Relaxed structures: Fm-3m ThN(100) on Pnma GeSe(001)

3 cells of ThN(100) on 1 of GeSe(001), with [011] along [010]; the film is strained by +3.7% and −0.4% in the plane and −1.0% along its normal. The learned potential PET-MAD placed the film on the substrate, for up to three pairs of terminations. DFT then relaxed up to 6 Å on each side of the interface, with the rest of the substrate held and the rest of the film rigid, and the same atoms of each slab alone.

The interface (20 Ge, 15 N, 20 Se and 15 Th atoms), relaxed in r2SCAN+rVV10:
70
Lattice="3.7854 0 0 0 10.9043 0 0 0 50.4" pbc="T T F"
Ge 2.84 0.512 7.61
Se 2.836 9.196 8.89
Se 0.948 1.534 8.97
Ge 0.944 4.102 9.435
Ge 0.943 9.579 10.57
Se 2.836 3.809 11.104
Se 0.947 7.088 11.185
Ge 2.839 1.29 11.756
Ge 2.841 6.818 12.88
Se 0.946 1.612 13.442
Se 2.839 9.292 13.545
Ge 0.946 4.108 14.025
Ge 0.946 9.56 15.247
Se 2.839 3.84 15.727
Se 0.946 7.064 15.831
Ge 2.839 1.344 16.31
Ge 2.839 6.796 17.533
Se 0.946 1.612 18.013
Se 2.839 9.292 18.116
Ge 0.946 4.108 18.596
Ge 0.946 9.56 19.819
Se 2.839 3.84 20.298
Se 0.946 7.064 20.402
Ge 2.839 1.344 20.881
Ge 2.839 6.796 22.104
Se 0.946 1.612 22.584
Se 2.839 9.292 22.687
Ge 0.946 4.108 23.167
Ge 0.946 9.56 24.39
Se 2.839 3.84 24.87
Se 0.95 7.087 25.21
Ge 2.839 1.319 25.272
Se 0.949 1.691 26.951
Ge 2.844 6.971 26.96
Se 2.85 9.527 27.11
Ge 0.956 10.522 28.487
Ge 1.046 3.839 29.002
Se 2.895 2.422 29.95
Se 0.957 7.932 30.048
Ge 0.544 5.723 30.807
Th 2.76 7.819 32.464
Th 2.781 0.532 32.581
Th 2.694 4.06 32.567
N 0.939 5.961 32.781
N 0.879 9.771 32.845
N 0.886 2.278 32.893
N 2.765 0.512 34.936
N 2.763 7.793 34.915
N 2.751 4.16 34.982
Th 0.862 2.33 35.248
Th 0.864 5.979 35.193
Th 0.873 9.591 35.206
Th 2.763 0.52 37.706
N 0.871 2.337 37.706
Th 2.763 4.154 37.706
N 0.871 5.972 37.706
Th 2.763 7.789 37.706
N 0.871 9.607 37.706
Th 0.874 2.335 40.183
Th 0.874 5.97 40.183
Th 0.874 9.605 40.183
N 2.767 0.521 40.325
N 2.767 4.155 40.325
N 2.767 7.79 40.325
N 0.88 2.339 42.602
N 0.88 5.973 42.602
N 0.88 9.608 42.602
Th 2.766 0.517 42.67
Th 2.766 4.151 42.67
Th 2.766 7.786 42.67

The strained slab of Fm-3m ThN(100) alone (15 N and 15 Th atoms), relaxed in r2SCAN+rVV10:
30
Lattice="3.7854 0 0 0 10.9043 0 0 0 23.04" pbc="T T F"
Th 2.779 0.525 6.503
N 0.891 2.345 6.526
Th 2.779 4.16 6.503
N 0.892 5.981 6.526
Th 2.778 7.794 6.503
N 0.89 9.614 6.527
N 2.777 0.525 8.831
N 2.777 4.16 8.831
N 2.777 7.795 8.83
Th 0.886 2.343 9.048
Th 0.885 5.978 9.048
Th 0.885 9.613 9.048
Th 2.777 0.525 11.519
N 0.885 2.343 11.519
Th 2.777 4.16 11.519
N 0.885 5.977 11.519
Th 2.777 7.795 11.519
N 0.885 9.612 11.519
Th 0.888 2.341 13.996
Th 0.888 5.976 13.996
Th 0.888 9.61 13.996
N 2.781 0.526 14.137
N 2.781 4.161 14.137
N 2.781 7.796 14.137
N 0.893 2.344 16.415
N 0.893 5.979 16.415
N 0.893 9.614 16.415
Th 2.78 0.522 16.483
Th 2.78 4.157 16.483
Th 2.78 7.792 16.483
